Relaxed structures from a DFT study of the coincidence interface of C54 TiSi2(001) with Ti-terminated TiN(111)

They can include metastable forms and reference structures, such as a clean host or a free molecule. Learned potentials proposed many of the starting structures, and made any amorphous part.

A slab (N57Si54Ti103), relaxed in r2SCAN with the first 38 atoms held:
214
Lattice="11.873 4.1324 0 2.3153 12.3972 0 0 0 29.1016" pbc="T T F"
N 1.499 0.725 21.88
N 5.995 2.9 21.88
N 3.114 3.117 21.88
N 10.491 5.075 21.88
N 7.61 5.292 21.88
N 4.729 5.51 21.88
N 1.849 5.727 21.88
N 12.106 7.467 21.88
N 9.226 7.685 21.88
N 6.345 7.902 21.88
N 3.464 8.12 21.88
N 10.841 10.077 21.88
N 7.96 10.295 21.88
N 5.079 10.512 21.88
N 2.199 10.73 21.88
N 12.456 12.47 21.88
N 9.576 12.687 21.88
N 6.695 12.905 21.88
N 11.191 15.08 21.88
Ti 0 0 23.102
Ti 4.496 2.175 23.102
Ti 1.615 2.392 23.102
Ti 8.992 4.35 23.102
Ti 6.111 4.567 23.102
Ti 3.231 4.785 23.102
Ti 10.608 6.742 23.102
Ti 7.727 6.96 23.102
Ti 4.846 7.177 23.102
Ti 1.965 7.395 23.102
Ti 12.223 9.135 23.102
Ti 9.342 9.352 23.102
Ti 6.461 9.57 23.102
Ti 3.581 9.787 23.102
Ti 10.958 11.745 23.102
Ti 8.077 11.962 23.102
Ti 5.196 12.18 23.102
Ti 12.573 14.137 23.102
Ti 9.692 14.355 23.102
Si 1.754 0.877 6.835
Si 3.955 7.46 6.783
Si 6.891 3.154 6.927
Si 1.737 3.428 6.935
Si 3.915 4.918 6.922
Si 8.729 4.912 6.902
Ti 6.539 6.248 6.936
Si 1.913 8.812 6.939
Ti 4.413 10.096 6.886
Si 2.246 11.495 6.869
Si 9.162 12.975 6.923
Ti 4.303 1.989 6.996
Ti 11.254 6.026 6.981
Ti 1.634 6.117 7.034
Si 8.979 7.612 7.006
Si 11.369 8.615 7.025
Si 6.955 8.904 6.967
Si 6.995 11.484 7.033
Si 11.418 11.931 7.024
Ti 11.553 14.524 7.027
Ti 9.271 10.299 7.059
Ti 10.271 4.042 8.847
Ti 5.416 4.058 8.825
Ti 5.5 12.433 8.855
Si 5.572 9.486 8.99
Si 3.195 10.909 9.021
Si 0.774 1.332 9.055
Si 3.02 2.738 9.052
Si 3.08 5.522 9.126
Si 7.794 5.468 9.064
Si 5.431 6.842 9.058
Si 10.149 6.87 9.098
Si 7.913 13.684 9.052
Si 12.703 13.72 9.137
Si 10.179 15.085 9.125
Ti 3.145 8.217 9.153
Si 10.279 9.616 9.243
Si 7.893 10.941 9.23
Si 12.521 10.99 9.215
Ti 12.585 8.202 9.269
Ti 10.223 12.377 9.257
Ti 7.871 8.169 9.356
Si 5.458 11.001 10.846
Si 10.463 5.379 10.924
Si 5.422 2.741 10.991
Si 5.57 5.413 10.972
Ti 5.544 8.185 11.23
Ti 3.144 12.274 11.176
Si 12.589 15.242 11.247
Si 3.094 1.407 11.254
Ti 3.151 4.102 11.27
Ti 7.896 4.107 11.274
Ti 10.344 8.147 11.343
Si 3.278 9.608 11.294
Ti 12.695 12.406 11.312
Si 0.803 2.52 11.434
Si 3.177 6.815 11.366
Si 12.691 9.691 11.367
Si 9.994 10.948 11.375
Ti 7.763 12.426 11.396
Si 10.204 13.805 11.386
Si 7.688 9.781 11.458
Si 7.971 6.861 11.852
Ti 5.52 10.512 13.2
Ti 6.311 2.474 13.265
Ti 10.152 5.333 13.298
Ti 4.692 5.794 13.271
Ti 2.028 10.414 13.31
Ti 11.208 10.16 13.385
Si 1.956 5.165 13.548
Si 3.833 8.333 13.47
Si 3.626 3.257 13.624
Si 11.833 7.552 13.571
Si 6.394 8.052 13.644
Si 9.655 12.428 13.555
Si 6.54 13.017 13.615
Si 11.281 15.297 13.62
Si 7.506 4.897 13.69
Si 9.401 7.978 13.699
Si 3.675 12.506 13.656
Si 12.176 12.631 13.734
Ti 1.618 2.4 15.598
Ti 7.751 6.931 15.616
Ti 1.968 7.394 15.56
Ti 4.501 2.174 15.722
Ti 6.084 4.546 15.73
Ti 4.859 7.182 15.713
Ti 12.264 9.126 15.699
Ti 3.578 9.811 15.672
Ti 8.067 12.005 15.651
Ti 5.216 12.176 15.708
Ti 12.557 14.158 15.744
Ti 9.729 14.353 15.701
Ti 8.99 4.363 15.783
Ti 3.26 4.787 15.755
Ti 10.615 6.753 15.752
Ti 9.365 9.375 15.785
Ti 6.465 9.562 15.758
Ti 10.953 11.745 15.766
Ti 14.171 16.521 15.762
N 2.996 1.453 16.868
N 7.491 3.624 16.917
N 4.611 3.826 16.92
N 1.744 4.044 16.889
N 12.013 5.808 16.875
N 9.108 6.029 16.918
N 6.245 6.235 16.88
N 3.343 6.475 16.866
N 10.734 8.419 16.913
N 7.852 8.605 16.879
N 4.969 8.85 16.884
N 2.091 9.052 16.866
N 12.367 10.809 16.888
N 9.444 11.045 16.907
N 6.59 11.242 16.897
N 3.7 11.462 16.893
N 11.08 13.411 16.927
N 8.205 13.617 16.895
N 12.681 15.808 16.929
Ti 1.504 0.732 18.112
Ti 5.996 2.901 18.126
Ti 3.118 3.109 18.117
Ti 10.505 5.081 18.133
Ti 7.605 5.298 18.132
Ti 4.732 5.509 18.117
Ti 1.859 5.735 18.107
Ti 12.114 7.464 18.122
Ti 9.215 7.687 18.132
Ti 6.358 7.903 18.119
Ti 3.471 8.118 18.101
Ti 10.847 10.072 18.128
Ti 7.962 10.3 18.12
Ti 5.069 10.512 18.118
Ti 2.207 10.738 18.121
Ti 12.477 12.468 18.117
Ti 9.574 12.676 18.127
Ti 6.696 12.894 18.112
Ti 11.197 15.08 18.15
N 4.495 2.172 19.396
N 1.618 2.393 19.396
N 8.993 4.355 19.403
N 6.11 4.567 19.397
N 3.232 4.785 19.391
N 10.614 6.749 19.4
N 7.726 6.961 19.402
N 4.845 7.18 19.388
N 1.973 7.393 19.388
N 12.232 9.138 19.392
N 9.346 9.357 19.398
N 6.461 9.568 19.393
N 3.584 9.784 19.392
N 10.965 11.748 19.397
N 8.074 11.963 19.397
N 5.197 12.182 19.393
N 2.322 12.397 19.398
N 12.578 14.133 19.401
N 9.691 14.355 19.406
Ti 2.998 1.45 20.683
Ti 7.493 3.626 20.691
Ti 4.613 3.844 20.684
Ti 1.734 4.062 20.68
Ti 11.993 5.8 20.685
Ti 9.111 6.019 20.683
Ti 6.228 6.237 20.68
Ti 3.349 6.455 20.679
Ti 10.728 8.411 20.685
Ti 7.845 8.628 20.685
Ti 4.963 8.845 20.683
Ti 2.085 9.062 20.678
Ti 12.342 10.803 20.68
Ti 9.461 11.02 20.685
Ti 6.579 11.237 20.679
Ti 3.7 11.455 20.682
Ti 11.076 13.411 20.689
Ti 8.193 13.63 20.683
Ti 12.692 15.805 20.687

A slab (N57Si56Ti104), relaxed in r2SCAN with the first 38 atoms held:
217
Lattice="11.873 4.1324 0 2.3153 12.3972 0 0 0 29.1016" pbc="T T F"
N 1.499 0.725 21.88
N 5.995 2.9 21.88
N 3.114 3.117 21.88
N 10.491 5.075 21.88
N 7.61 5.292 21.88
N 4.729 5.51 21.88
N 1.849 5.727 21.88
N 12.106 7.467 21.88
N 9.226 7.685 21.88
N 6.345 7.902 21.88
N 3.464 8.12 21.88
N 10.841 10.077 21.88
N 7.96 10.295 21.88
N 5.079 10.512 21.88
N 2.199 10.73 21.88
N 12.456 12.47 21.88
N 9.576 12.687 21.88
N 6.695 12.905 21.88
N 11.191 15.08 21.88
Ti 0 0 23.102
Ti 4.496 2.175 23.102
Ti 1.615 2.392 23.102
Ti 8.992 4.35 23.102
Ti 6.111 4.567 23.102
Ti 3.231 4.785 23.102
Ti 10.608 6.742 23.102
Ti 7.727 6.96 23.102
Ti 4.846 7.177 23.102
Ti 1.965 7.395 23.102
Ti 12.223 9.135 23.102
Ti 9.342 9.352 23.102
Ti 6.461 9.57 23.102
Ti 3.581 9.787 23.102
Ti 10.958 11.745 23.102
Ti 8.077 11.962 23.102
Ti 5.196 12.18 23.102
Ti 12.573 14.137 23.102
Ti 9.692 14.355 23.102
Si 1.026 2.486 6.912
Si 7.727 4.044 6.94
Si 8.041 6.65 6.927
Ti 7.887 9.451 6.912
Si 10.245 10.913 6.943
Si 8.059 12.147 6.877
Si 3.053 12.251 6.911
Ti 3.288 1.206 6.95
Si 5.785 2.403 6.953
Si 2.975 4.129 6.976
Ti 10.331 5.326 6.971
Ti 5.464 5.351 7.019
Si 3.072 6.774 6.967
Si 5.39 8.095 7.031
Si 10.108 8.172 6.968
Ti 3.203 9.472 6.986
Ti 12.583 9.468 6.999
Si 5.684 10.842 6.963
Si 12.746 12.155 6.984
Ti 10.401 13.609 6.989
Si 12.864 14.884 7.018
Ti 9.143 3.25 9.004
Ti 4.396 3.295 8.976
Ti 11.503 7.4 8.966
Ti 4.363 11.535 9.017
Si 6.792 12.905 9.035
Si 2.026 1.898 9.062
Si 11.569 4.623 9.058
Si 1.997 4.694 9.144
Si 6.767 4.669 9.089
Si 9.096 6 9.06
Ti 6.734 7.381 9.061
Si 9.125 8.846 9.087
Si 6.69 10.093 9.075
Si 11.407 10.173 9.137
Ti 9.108 11.538 9.139
Si 11.552 12.891 9.149
Si 9.106 14.252 9.102
Si 4.283 6.049 9.152
Ti 1.972 7.394 9.203
Si 4.396 8.788 9.169
Si 1.957 10.095 9.161
Si 4.333 1.894 11.129
Si 11.512 6.014 11.129
Si 4.348 12.927 11.149
Ti 6.771 3.273 11.185
Si 4.453 4.638 11.25
Si 9.211 4.643 11.169
Si 6.721 5.992 11.242
Ti 9.108 7.415 11.155
Si 11.562 8.734 11.179
Si 4.282 10.214 11.219
Ti 6.75 11.513 11.166
Ti 2.017 3.259 11.268
Si 1.942 5.987 11.339
Si 2.029 8.796 11.343
Si 6.791 8.756 11.274
Si 9.06 10.157 11.299
Si 9.114 12.954 11.269
Si 11.394 14.291 11.255
Ti 13.826 15.673 11.269
Ti 4.388 7.395 11.367
Ti 11.448 11.538 11.369
Si 10.378 6.742 13.111
Si 5.454 12.129 13.125
Ti 0.842 1.189 13.278
Ti 8.055 5.383 13.276
Ti 5.425 9.464 13.299
Ti 10.431 9.463 13.289
Ti 7.729 13.534 13.273
Si 5.556 3.77 13.369
Ti 3.278 5.45 13.371
Ti 12.574 13.482 13.371
Si 10.316 15.149 13.376
Si 3.142 2.696 13.548
Si 0.805 3.803 13.54
Si 10.371 3.938 13.52
Si 5.85 6.627 13.522
Si 8.138 8.138 13.488
Si 7.773 10.727 13.502
Si 12.721 10.778 13.529
Si 3.088 10.951 13.52
Si 3.144 8.141 13.559
Si 9.971 12.37 13.556
Ti 10.636 6.748 15.593
Ti 5.163 12.18 15.588
Ti 4.523 2.227 15.69
Ti 1.617 2.414 15.742
Ti 8.974 4.303 15.683
Ti 6.105 4.656 15.653
Ti 7.68 6.943 15.698
Ti 4.77 7.22 15.734
Ti 1.976 7.395 15.723
Ti 12.238 9.181 15.691
Ti 9.311 9.35 15.711
Ti 6.51 9.586 15.734
Ti 3.572 9.742 15.683
Ti 11.055 11.713 15.73
Ti 8.156 11.987 15.694
Ti 2.325 12.378 15.746
Ti 9.714 14.28 15.663
Ti 3.221 4.762 15.858
Ti 12.595 14.163 15.852
N 9.111 6.012 16.845
N 6.59 11.263 16.842
N 3.019 1.446 16.858
N 7.482 3.609 16.859
N 4.648 3.852 16.898
N 1.71 4.062 16.935
N 11.985 5.804 16.883
N 6.197 6.261 16.91
N 10.72 8.405 16.867
N 7.845 8.611 16.907
N 4.978 8.864 16.911
N 2.094 9.065 16.941
N 9.486 11.02 16.89
N 3.713 11.446 16.887
N 11.084 13.4 16.914
N 8.203 13.639 16.896
N 12.69 15.832 16.936
N 3.339 6.449 16.953
N 12.369 10.795 16.953
Ti 1.515 0.732 18.097
Ti 5.996 2.907 18.102
Ti 3.128 3.111 18.138
Ti 10.485 5.083 18.105
Ti 7.611 5.29 18.09
Ti 4.743 5.506 18.143
Ti 12.102 7.469 18.112
Ti 9.221 7.677 18.092
Ti 6.351 7.905 18.123
Ti 3.464 8.126 18.139
Ti 10.838 10.071 18.112
Ti 7.968 10.293 18.118
Ti 5.085 10.525 18.096
Ti 2.21 10.747 18.145
Ti 9.594 12.687 18.123
Ti 6.698 12.9 18.081
Ti 11.189 15.086 18.131
Ti 1.843 5.722 18.158
Ti 12.461 12.466 18.153
N 0.004 0.012 19.394
N 4.505 2.17 19.392
N 1.613 2.391 19.394
N 8.99 4.356 19.391
N 6.121 4.566 19.396
N 3.236 4.778 19.415
N 10.603 6.745 19.389
N 7.731 6.958 19.388
N 4.85 7.181 19.408
N 1.972 7.398 19.417
N 12.219 9.128 19.407
N 9.342 9.347 19.39
N 6.466 9.577 19.392
N 3.592 9.794 19.402
N 10.956 11.738 19.406
N 8.079 11.964 19.387
N 5.202 12.186 19.383
N 12.575 14.144 19.408
N 9.695 14.353 19.396
Ti 3.001 1.449 20.676
Ti 7.494 3.627 20.678
Ti 4.617 3.841 20.69
Ti 1.733 4.056 20.692
Ti 11.991 5.799 20.679
Ti 9.109 6.018 20.677
Ti 6.233 6.236 20.683
Ti 3.35 6.453 20.694
Ti 10.723 8.408 20.678
Ti 7.847 8.628 20.682
Ti 4.968 8.85 20.685
Ti 2.085 9.065 20.694
Ti 12.339 10.801 20.688
Ti 9.459 11.019 20.684
Ti 6.581 11.24 20.678
Ti 3.702 11.458 20.68
Ti 11.074 13.414 20.692
Ti 8.194 13.63 20.676
Ti 12.69 15.809 20.689

A slab (N57Si56Ti104), relaxed in r2SCAN with the first 38 atoms held:
217
Lattice="11.873 4.1324 0 2.3153 12.3972 0 0 0 29.1016" pbc="T T F"
N 1.499 0.725 21.88
N 5.995 2.9 21.88
N 3.114 3.117 21.88
N 10.491 5.075 21.88
N 7.61 5.292 21.88
N 4.729 5.51 21.88
N 1.849 5.727 21.88
N 12.106 7.467 21.88
N 9.226 7.685 21.88
N 6.345 7.902 21.88
N 3.464 8.12 21.88
N 10.841 10.077 21.88
N 7.96 10.295 21.88
N 5.079 10.512 21.88
N 2.199 10.73 21.88
N 12.456 12.47 21.88
N 9.576 12.687 21.88
N 6.695 12.905 21.88
N 11.191 15.08 21.88
Ti 0 0 23.102
Ti 4.496 2.175 23.102
Ti 1.615 2.392 23.102
Ti 8.992 4.35 23.102
Ti 6.111 4.567 23.102
Ti 3.231 4.785 23.102
Ti 10.608 6.742 23.102
Ti 7.727 6.96 23.102
Ti 4.846 7.177 23.102
Ti 1.965 7.395 23.102
Ti 12.223 9.135 23.102
Ti 9.342 9.352 23.102
Ti 6.461 9.57 23.102
Ti 3.581 9.787 23.102
Ti 10.958 11.745 23.102
Ti 8.077 11.962 23.102
Ti 5.196 12.18 23.102
Ti 12.573 14.137 23.102
Ti 9.692 14.355 23.102
Si 0.735 0.821 6.948
Ti 3.086 2.288 6.911
Si 2.969 5.066 6.928
Si 3.253 7.673 6.943
Si 9.966 9.237 6.907
Si 10.271 11.862 6.915
Si 5.242 11.982 6.879
Si 0.869 3.573 6.976
Si 5.57 3.648 7.025
Si 10.102 3.705 6.981
Si 7.911 4.951 6.968
Ti 5.521 6.384 7.016
Ti 10.272 6.391 6.997
Si 8.01 7.606 6.981
Si 5.193 9.319 6.954
Ti 2.895 10.519 6.991
Ti 7.698 10.522 6.954
Ti 12.539 10.536 6.971
Si 7.587 13.292 6.966
Si 12.305 13.394 7.01
Ti 10.081 14.651 6.989
Ti 6.588 8.438 8.979
Ti 1.839 8.481 8.998
Ti 11.355 8.467 8.975
Si 6.505 11.227 9.032
Ti 8.935 12.595 9.003
Si 4.288 1.645 9.076
Si 1.856 2.888 9.095
Ti 4.25 4.353 9.075
Si 1.894 5.73 9.064
Si 6.704 5.68 9.148
Si 11.45 5.696 9.138
Si 8.987 7.032 9.146
Si 4.218 7.063 9.094
Si 8.967 9.833 9.056
Si 4.192 9.878 9.101
Si 11.3 11.239 9.064
Ti 4.188 12.594 9.141
Si 6.582 2.949 9.164
Ti 9.011 4.335 9.203
Si 11.337 14.029 9.159
Si 13.619 15.367 9.152
Si 6.649 9.846 11.138
Si 11.343 9.849 11.134
Si 8.95 11.201 11.143
Ti 1.886 4.316 11.17
Si 1.768 7.097 11.165
Si 6.534 7.089 11.244
Si 11.296 7.135 11.19
Ti 4.22 8.464 11.186
Ti 6.558 12.613 11.156
Si 9.019 13.92 11.206
Si 1.935 1.572 11.309
Si 4.204 2.974 11.274
Si 4.259 5.745 11.253
Si 9.049 5.738 11.339
Ti 8.96 8.472 11.262
Si 1.906 9.833 11.259
Si 4.179 11.178 11.264
Ti 11.338 12.589 11.274
Si 11.274 15.324 11.343
Ti 6.595 4.34 11.371
Ti 11.407 4.33 11.363
Si 12.461 9.084 13.116
Si 7.826 11.954 13.123
Ti 0.56 2.288 13.303
Ti 5.567 2.282 13.287
Ti 2.879 6.332 13.271
Ti 10.167 10.526 13.278
Ti 5.515 10.577 13.282
Ti 7.716 6.284 13.366
Si 5.469 7.945 13.36
Si 3.025 8.961 13.388
Ti 12.607 14.779 13.376
Si 2.912 3.541 13.507
Si 7.866 3.587 13.533
Si 10.095 7.894 13.52
Si 7.833 9.127 13.523
Si 3.313 11.84 13.529
Si 12.48 12.009 13.538
Si 10.132 13.143 13.541
Si 5.592 13.348 13.487
Si 10.163 5.081 13.556
Si 5.124 5.185 13.551
Ti 12.191 9.137 15.584
Ti 8.108 11.97 15.599
Ti 4.461 2.171 15.711
Ti 1.66 2.408 15.734
Ti 11.794 4.174 15.736
Ti 9 4.349 15.723
Ti 6.207 4.534 15.729
Ti 3.309 4.808 15.693
Ti 10.598 6.695 15.683
Ti 4.866 7.104 15.661
Ti 1.994 7.449 15.69
Ti 9.351 9.333 15.748
Ti 6.444 9.523 15.683
Ti 3.572 9.876 15.657
Ti 10.96 11.766 15.74
Ti 5.149 12.161 15.701
Ti 9.706 14.4 15.69
Ti 7.749 6.987 15.846
Ti 12.564 14.116 15.864
N 1.743 4.086 16.842
N 6.581 11.232 16.846
N 2.997 1.433 16.907
N 4.639 3.842 16.889
N 12.003 5.818 16.912
N 9.12 6.02 16.939
N 6.238 6.223 16.911
N 3.357 6.462 16.894
N 10.74 8.4 16.886
N 7.844 8.653 16.937
N 4.951 8.829 16.859
N 2.117 9.072 16.901
N 12.361 10.799 16.857
N 9.456 11.024 16.884
N 3.665 11.481 16.913
N 11.052 13.413 16.936
N 8.189 13.626 16.868
N 7.521 3.617 16.953
N 12.679 15.801 16.956
Ti 1.504 0.728 18.124
Ti 5.991 2.894 18.112
Ti 3.121 3.116 18.118
Ti 10.489 5.081 18.14
Ti 4.747 5.51 18.122
Ti 1.851 5.723 18.08
Ti 12.112 7.481 18.096
Ti 9.237 7.701 18.145
Ti 6.343 7.908 18.13
Ti 3.465 8.127 18.103
Ti 10.857 10.084 18.096
Ti 7.954 10.303 18.105
Ti 5.081 10.51 18.091
Ti 2.211 10.725 18.145
Ti 12.47 12.463 18.139
Ti 9.571 12.689 18.112
Ti 6.69 12.897 18.093
Ti 7.614 5.289 18.151
Ti 11.184 15.074 18.16
N 0.003 0.004 19.409
N 4.495 2.17 19.39
N 1.619 2.4 19.392
N 8.998 4.354 19.418
N 6.11 4.561 19.405
N 3.232 4.787 19.386
N 10.619 6.75 19.402
N 7.729 6.967 19.407
N 4.849 7.175 19.396
N 1.974 7.39 19.392
N 12.229 9.141 19.382
N 9.346 9.363 19.394
N 6.46 9.575 19.391
N 3.59 9.786 19.397
N 10.955 11.743 19.394
N 8.072 11.964 19.389
N 5.199 12.178 19.389
N 12.577 14.131 19.416
N 9.687 14.348 19.407
Ti 3.001 1.451 20.683
Ti 7.492 3.624 20.688
Ti 4.613 3.842 20.684
Ti 1.734 4.063 20.678
Ti 11.995 5.805 20.685
Ti 9.112 6.02 20.694
Ti 6.228 6.236 20.692
Ti 3.348 6.453 20.676
Ti 10.729 8.413 20.68
Ti 7.844 8.631 20.689
Ti 4.963 8.847 20.678
Ti 2.086 9.061 20.691
Ti 12.343 10.801 20.676
Ti 9.46 11.019 20.679
Ti 6.578 11.238 20.677
Ti 3.702 11.456 20.684
Ti 11.075 13.408 20.692
Ti 8.192 13.628 20.679
Ti 12.692 15.805 20.694

A slab (N57Si56Ti104), relaxed in r2SCAN with the first 38 atoms held:
217
Lattice="11.873 4.1324 0 2.3153 12.3972 0 0 0 29.1016" pbc="T T F"
N 1.499 0.725 21.88
N 5.995 2.9 21.88
N 3.114 3.117 21.88
N 10.491 5.075 21.88
N 7.61 5.292 21.88
N 4.729 5.51 21.88
N 1.849 5.727 21.88
N 12.106 7.467 21.88
N 9.226 7.685 21.88
N 6.345 7.902 21.88
N 3.464 8.12 21.88
N 10.841 10.077 21.88
N 7.96 10.295 21.88
N 5.079 10.512 21.88
N 2.199 10.73 21.88
N 12.456 12.47 21.88
N 9.576 12.687 21.88
N 6.695 12.905 21.88
N 11.191 15.08 21.88
Ti 0 0 23.102
Ti 4.496 2.175 23.102
Ti 1.615 2.392 23.102
Ti 8.992 4.35 23.102
Ti 6.111 4.567 23.102
Ti 3.231 4.785 23.102
Ti 10.608 6.742 23.102
Ti 7.727 6.96 23.102
Ti 4.846 7.177 23.102
Ti 1.965 7.395 23.102
Ti 12.223 9.135 23.102
Ti 9.342 9.352 23.102
Ti 6.461 9.57 23.102
Ti 3.581 9.787 23.102
Ti 10.958 11.745 23.102
Ti 8.077 11.962 23.102
Ti 5.196 12.18 23.102
Ti 12.573 14.137 23.102
Ti 9.692 14.355 23.102
Ti 3.546 2.073 6.925
Si 6.118 3.415 6.926
Si 8.449 4.729 6.901
Si 3.703 7.498 6.928
Si 10.465 8.994 6.922
Si 5.727 11.761 6.905
Si 8.067 13.07 6.927
Ti 10.637 14.415 6.919
Si 1.205 0.597 6.985
Si 1.338 3.377 7.021
Si 3.392 4.883 6.958
Ti 5.982 6.187 6.965
Ti 10.781 6.191 7.007
Si 8.493 7.371 6.975
Si 5.68 9.112 6.98
Ti 3.397 10.297 7.011
Ti 8.188 10.305 6.96
Ti 13.024 10.31 7.007
Si 10.78 11.612 6.953
Si 12.847 13.108 7.023
Si 12.977 15.891 6.986
Si 7.094 2.678 9.042
Ti 4.767 4.133 8.987
Si 7.185 5.492 9.039
Ti 2.333 8.239 9.04
Ti 7.088 8.243 8.977
Ti 11.843 8.25 9.03
Si 6.993 10.998 9.04
Ti 9.412 12.357 8.99
Si 7.09 13.81 9.046
Si 2.341 2.691 9.138
Si 2.396 5.521 9.128
Si 9.491 6.842 9.14
Si 4.703 6.87 9.069
Si 4.687 9.644 9.147
Si 9.471 9.623 9.059
Si 11.78 10.974 9.123
Si 11.838 13.792 9.134
Ti 9.501 4.106 9.163
Si 11.944 5.491 9.168
Si 2.235 10.994 9.175
Ti 4.677 12.383 9.167
Ti 7.173 4.085 11.136
Ti 7.013 12.4 11.14
Si 4.695 2.767 11.177
Si 4.76 5.49 11.153
Si 7.055 6.855 11.19
Si 7.122 9.632 11.191
Si 11.904 9.617 11.248
Si 9.416 10.994 11.153
Si 9.482 13.723 11.174
Si 2.42 1.374 11.334
Ti 2.376 4.112 11.267
Si 9.557 5.527 11.276
Si 2.268 6.874 11.269
Si 11.799 6.918 11.259
Ti 4.72 8.21 11.27
Ti 9.455 8.279 11.251
Si 2.387 9.574 11.268
Si 4.624 10.963 11.279
Ti 11.806 12.377 11.266
Si 11.772 15.11 11.323
Ti 14.184 16.511 11.386
Si 5.914 4.731 13.118
Si 8.277 11.757 13.127
Ti 8.254 14.463 13.248
Ti 3.624 6.118 13.314
Ti 8.275 6.119 13.296
Ti 5.889 10.365 13.3
Ti 10.579 10.351 13.311
Ti 1.072 1.972 13.359
Si 1.318 4.705 13.44
Si 10.634 7.729 13.436
Ti 13.111 14.533 13.354
Si 3.518 3.377 13.537
Si 8.168 3.435 13.456
Si 6.025 7.659 13.537
Si 3.52 8.719 13.488
Si 8.189 8.86 13.522
Si 3.658 11.622 13.543
Si 12.827 11.834 13.476
Si 6.088 13.037 13.49
Si 10.589 13.092 13.517
Si 10.533 4.906 13.57
Ti 4.465 2.145 15.649
Ti 6.116 4.564 15.596
Ti 8.089 11.975 15.612
Ti 0.004 0.004 15.715
Ti 9.032 4.361 15.682
Ti 10.614 6.65 15.689
Ti 7.707 7.011 15.746
Ti 4.803 7.22 15.738
Ti 2.039 7.434 15.679
Ti 12.166 9.109 15.662
Ti 9.391 9.324 15.741
Ti 6.498 9.534 15.745
Ti 3.583 9.888 15.69
Ti 11.009 11.737 15.746
Ti 5.168 12.164 15.691
Ti 9.736 14.375 15.658
Ti 1.642 2.418 15.838
Ti 3.206 4.791 15.762
Ti 12.564 14.117 15.836
N 8.204 13.633 16.849
N 3.013 1.437 16.908
N 7.497 3.634 16.866
N 4.621 3.843 16.856
N 1.714 4.088 16.913
N 12.001 5.795 16.934
N 9.097 6.019 16.903
N 6.213 6.234 16.854
N 3.348 6.456 16.93
N 10.729 8.367 16.909
N 7.867 8.636 16.936
N 4.962 8.869 16.898
N 2.106 9.071 16.908
N 12.375 10.794 16.882
N 9.469 11.022 16.867
N 6.598 11.237 16.871
N 3.697 11.479 16.941
N 11.061 13.404 16.928
N 12.691 15.806 16.924
Ti 1.512 0.722 18.142
Ti 5.988 2.9 18.066
Ti 3.125 3.125 18.134
Ti 10.492 5.07 18.127
Ti 7.599 5.29 18.092
Ti 4.745 5.516 18.105
Ti 1.847 5.726 18.123
Ti 12.109 7.477 18.138
Ti 9.23 7.681 18.127
Ti 6.352 7.903 18.134
Ti 3.461 8.138 18.131
Ti 10.85 10.078 18.111
Ti 7.976 10.3 18.114
Ti 5.091 10.514 18.116
Ti 2.207 10.734 18.141
Ti 12.461 12.463 18.137
Ti 9.578 12.684 18.1
Ti 6.697 12.903 18.094
Ti 11.176 15.077 18.129
N 4.506 2.172 19.386
N 1.623 2.396 19.409
N 11.872 4.136 19.409
N 8.988 4.353 19.393
N 6.112 4.561 19.381
N 3.237 4.788 19.399
N 10.608 6.738 19.405
N 7.726 6.955 19.397
N 4.848 7.176 19.397
N 1.97 7.4 19.404
N 12.224 9.138 19.405
N 9.347 9.353 19.397
N 6.468 9.573 19.397
N 3.59 9.793 19.405
N 10.956 11.743 19.394
N 8.08 11.963 19.388
N 5.209 12.184 19.399
N 12.57 14.138 19.404
N 9.686 14.355 19.386
Ti 3.004 1.452 20.687
Ti 7.491 3.625 20.675
Ti 4.617 3.842 20.676
Ti 1.735 4.061 20.691
Ti 11.991 5.801 20.69
Ti 9.106 6.017 20.683
Ti 6.23 6.233 20.683
Ti 3.351 6.452 20.682
Ti 10.725 8.411 20.685
Ti 7.845 8.629 20.686
Ti 4.966 8.846 20.686
Ti 2.084 9.063 20.692
Ti 12.341 10.802 20.683
Ti 9.462 11.021 20.682
Ti 6.582 11.24 20.68
Ti 3.701 11.456 20.684
Ti 11.074 13.412 20.686
Ti 8.196 13.632 20.672
Ti 12.689 15.805 20.691
